Relaxed structures: Fm-3m ScAs(100) on Pmmn Ag3Sn(001)

8 cells of ScAs(100) on 4 of Ag3Sn(001), with [01-1] along [110]; the film is strained by −0.4% and −3.7% in the plane and +1.0% along its normal. The learned potential PET-MAD placed the film on the substrate, for up to three pairs of terminations. DFT then relaxed up to 6 Å on each side of the interface, with the rest of the substrate held and the rest of the film rigid, and the same atoms of each slab alone.

The interface (72 Ag, 40 As, 40 Sc and 24 Sn atoms), relaxed in r2SCAN+rVV10:
176
Lattice="4.7635 6.0215 0 -9.527 12.0431 0 0 0 40.96" pbc="T T F"
Sn -2.381 6.023 6.809
Sn 2.383 6.023 6.809
Sn -7.144 12.044 6.809
Sn -2.381 12.044 6.809
Ag -2.38 3.011 7.042
Ag -7.143 9.032 7.042
Ag -2.38 9.032 7.042
Ag -7.143 15.054 7.042
Ag 0.004 1.472 7.684
Ag 0.002 4.548 7.688
Ag -4.76 7.494 7.684
Ag 0.004 7.494 7.684
Ag -4.762 10.569 7.688
Ag 0.002 10.57 7.688
Ag -4.76 13.515 7.684
Ag -4.762 16.591 7.688
Ag -2.381 4.544 9.438
Ag 2.382 4.544 9.438
Ag -2.381 7.495 9.436
Ag 2.383 7.495 9.436
Ag -7.145 10.565 9.438
Ag -2.381 10.565 9.438
Ag -7.144 13.517 9.436
Ag -2.381 13.517 9.436
Ag -0.002 6.021 10.238
Ag 4.762 6.021 10.238
Ag -4.765 12.042 10.238
Ag -0.002 12.042 10.238
Sn 0 3.009 10.294
Sn -4.764 9.031 10.294
Sn 0 9.031 10.294
Sn -4.764 15.052 10.294
Ag -2.382 3.011 12.044
Ag 2.382 3.011 12.044
Sn -2.382 6.021 12.019
Sn 2.382 6.022 12.019
Ag -7.145 9.032 12.044
Ag -2.382 9.032 12.044
Sn -7.145 12.043 12.019
Sn -2.382 12.043 12.019
Ag 0 1.505 12.89
Ag 0 4.517 12.89
Ag -4.763 7.526 12.89
Ag 0 7.526 12.89
Ag -4.763 10.538 12.89
Ag 0 10.538 12.89
Ag -4.763 13.548 12.89
Ag -4.763 16.56 12.89
Ag -2.382 4.516 14.575
Ag 2.382 4.516 14.575
Ag -2.382 7.527 14.575
Ag 2.382 7.528 14.575
Ag -7.145 10.537 14.575
Ag -2.382 10.537 14.575
Ag -7.145 13.549 14.575
Ag -2.382 13.549 14.575
Ag 0 0 15.421
Sn 0 3.011 15.446
Ag -4.763 6.022 15.421
Ag 0 6.021 15.421
Sn -4.763 9.032 15.446
Sn 0 9.032 15.446
Ag -4.763 12.043 15.421
Sn -4.763 15.054 15.446
Sn -2.385 6.004 17.172
Sn 2.377 6.007 17.245
Sn -7.14 12.06 17.238
Sn -2.378 12.059 17.164
Ag 2.38 3.01 17.26
Ag -7.138 9.039 17.271
Ag -2.383 9.031 17.287
Ag 2.378 9.028 17.27
Ag -4.766 7.486 18.038
Ag 0.015 7.474 18.031
Ag -4.774 10.599 18.029
Ag 0.004 10.568 18.042
Ag 0.043 1.495 18.061
Ag -0.041 4.505 18.059
Ag -4.729 13.562 18.056
Ag -4.804 16.571 18.057
Ag 2.331 4.488 19.846
Ag -2.39 7.394 19.756
Ag 2.396 7.497 19.782
Ag -7.154 10.583 19.777
Ag -2.374 10.666 19.758
Ag -2.434 4.496 19.894
Ag -7.093 13.574 19.863
Ag -2.334 13.558 19.871
Sn -0.13 8.949 20.396
Sn -4.651 9.103 20.371
Sn -0.069 2.947 20.563
Ag -0.019 5.975 20.572
Ag 4.76 6.023 20.59
Ag -0.004 12.04 20.576
Ag -4.736 12.093 20.57
Sn -4.675 15.129 20.551
As 3.591 4.57 22.983
As 0.648 6.83 23.034
As -8.276 13.586 22.994
As -1.762 3.827 23.062
Sc -2.052 6.463 23.138
As -2.344 9.08 23.084
As -5.332 11.327 23.055
Sc -2.636 11.697 23.141
As -2.927 14.33 23.068
Sc 0.928 4.206 23.214
As -4.725 6.068 23.161
Sc 3.309 7.217 23.173
Sc -7.994 10.938 23.166
Sc -5.615 13.946 23.222
Sc -5.024 8.677 23.268
Sc 0.336 9.484 23.264
Sc 1.219 1.549 25.884
Sc -1.738 3.812 25.885
As 0.945 4.183 25.876
Sc -4.726 6.067 25.909
As -2.042 6.442 25.857
Sc 0.624 6.814 25.886
As 3.309 7.194 25.855
As -5.028 8.707 25.914
Sc -2.342 9.078 25.879
As 0.343 9.448 25.912
As -7.997 10.963 25.853
Sc -5.312 11.342 25.888
As -2.644 11.714 25.86
As -5.631 13.976 25.881
Sc -2.949 14.345 25.884
Sc -5.905 16.609 25.883
As -1.748 3.809 28.626
Sc 0.932 4.186 28.626
As -4.725 6.067 28.626
Sc -2.045 6.444 28.626
As 0.634 6.82 28.626
Sc 3.314 7.197 28.626
Sc -5.023 8.702 28.626
As -2.343 9.078 28.626
Sc 0.336 9.455 28.626
Sc -8 10.96 28.626
As -5.32 11.336 28.626
Sc -2.641 11.713 28.626
As -8.297 13.594 28.626
Sc -5.618 13.971 28.626
As -2.938 14.347 28.626
As -5.916 16.605 28.626
Sc 1.231 1.555 31.384
Sc -1.747 3.813 31.384
As 0.929 4.188 31.363
Sc 3.612 4.566 31.384
Sc -4.724 6.071 31.384
As -2.048 6.446 31.363
Sc 0.635 6.824 31.384
As 3.311 7.199 31.363
As -5.025 8.704 31.363
Sc -2.342 9.082 31.384
As 0.334 9.457 31.363
As -8.002 10.963 31.363
Sc -5.319 11.34 31.384
As -2.643 11.715 31.363
As -5.62 13.973 31.363
Sc -2.938 14.351 31.384
Sc 0.929 4.191 34.022
Sc -2.049 6.449 34.022
Sc 3.31 7.202 34.022
Sc -5.026 8.707 34.022
Sc 0.333 9.46 34.022
Sc -8.003 10.965 34.022
Sc -2.644 11.718 34.022
Sc -5.621 13.976 34.022
As 1.229 1.555 34.221
As -1.749 3.813 34.221
As 3.61 4.566 34.221
As -4.726 6.072 34.221
As 0.633 6.824 34.221
As -2.344 9.082 34.221
As -5.321 11.34 34.221
As -2.94 14.351 34.221

The strained slab of Fm-3m ScAs(100) alone (40 As and 40 Sc atoms), relaxed in r2SCAN+rVV10:
80
Lattice="4.7635 6.0215 0 -9.527 12.0431 0 0 0 25.6" pbc="T T F"
As -1.747 3.809 7.202
As -4.724 6.067 7.201
As 0.635 6.819 7.201
As -2.342 9.078 7.201
As -5.32 11.335 7.202
As -8.297 13.594 7.201
As -2.938 14.346 7.201
As -5.915 16.604 7.202
Sc 0.933 4.184 7.403
Sc -2.044 6.443 7.403
Sc 3.315 7.195 7.403
Sc -5.021 8.701 7.403
Sc 0.337 9.453 7.403
Sc -7.999 10.959 7.403
Sc -2.64 11.711 7.403
Sc -5.617 13.97 7.403
Sc -1.745 3.807 10.026
Sc -4.723 6.065 10.026
Sc 0.636 6.818 10.026
Sc -2.341 9.076 10.026
Sc -5.318 11.334 10.026
Sc -8.295 13.592 10.026
Sc -2.936 14.345 10.026
Sc -5.913 16.603 10.026
As 0.934 4.183 10.069
As -2.043 6.441 10.069
As 3.316 7.194 10.069
As -5.021 8.699 10.069
As 0.338 9.452 10.069
As -7.998 10.958 10.069
As -2.639 11.71 10.069
As -5.616 13.968 10.069
As -1.743 3.805 12.799
Sc 0.936 4.181 12.799
As -4.72 6.063 12.799
Sc -2.041 6.439 12.799
As 0.639 6.816 12.799
Sc 3.318 7.192 12.799
Sc -5.018 8.697 12.799
As -2.338 9.074 12.799
Sc 0.341 9.45 12.799
Sc -7.995 10.956 12.799
As -5.316 11.332 12.799
Sc -2.636 11.708 12.799
As -8.293 13.59 12.799
Sc -5.613 13.966 12.799
As -2.934 14.343 12.799
As -5.911 16.601 12.799
As 0.934 4.184 15.536
As -2.043 6.442 15.536
As 3.316 7.195 15.536
As -5.02 8.7 15.536
As 0.338 9.453 15.536
As -7.998 10.958 15.536
As -2.639 11.711 15.536
As -5.616 13.969 15.536
Sc -1.742 3.808 15.557
Sc -4.719 6.066 15.557
Sc 0.64 6.819 15.557
Sc -2.337 9.077 15.557
Sc -5.315 11.335 15.557
Sc -8.292 13.593 15.557
Sc -2.933 14.346 15.557
Sc -5.91 16.604 15.557
Sc 0.933 4.187 18.194
Sc -2.044 6.445 18.194
Sc 3.315 7.197 18.194
Sc -5.021 8.703 18.194
Sc 0.338 9.456 18.194
Sc -7.998 10.961 18.194
Sc -2.64 11.713 18.194
Sc -5.617 13.972 18.194
As -1.744 3.809 18.393
As -4.721 6.067 18.393
As 0.638 6.82 18.393
As -2.34 9.078 18.393
As -5.317 11.336 18.393
As -8.294 13.594 18.393
As -2.935 14.347 18.393
As -5.912 16.605 18.393
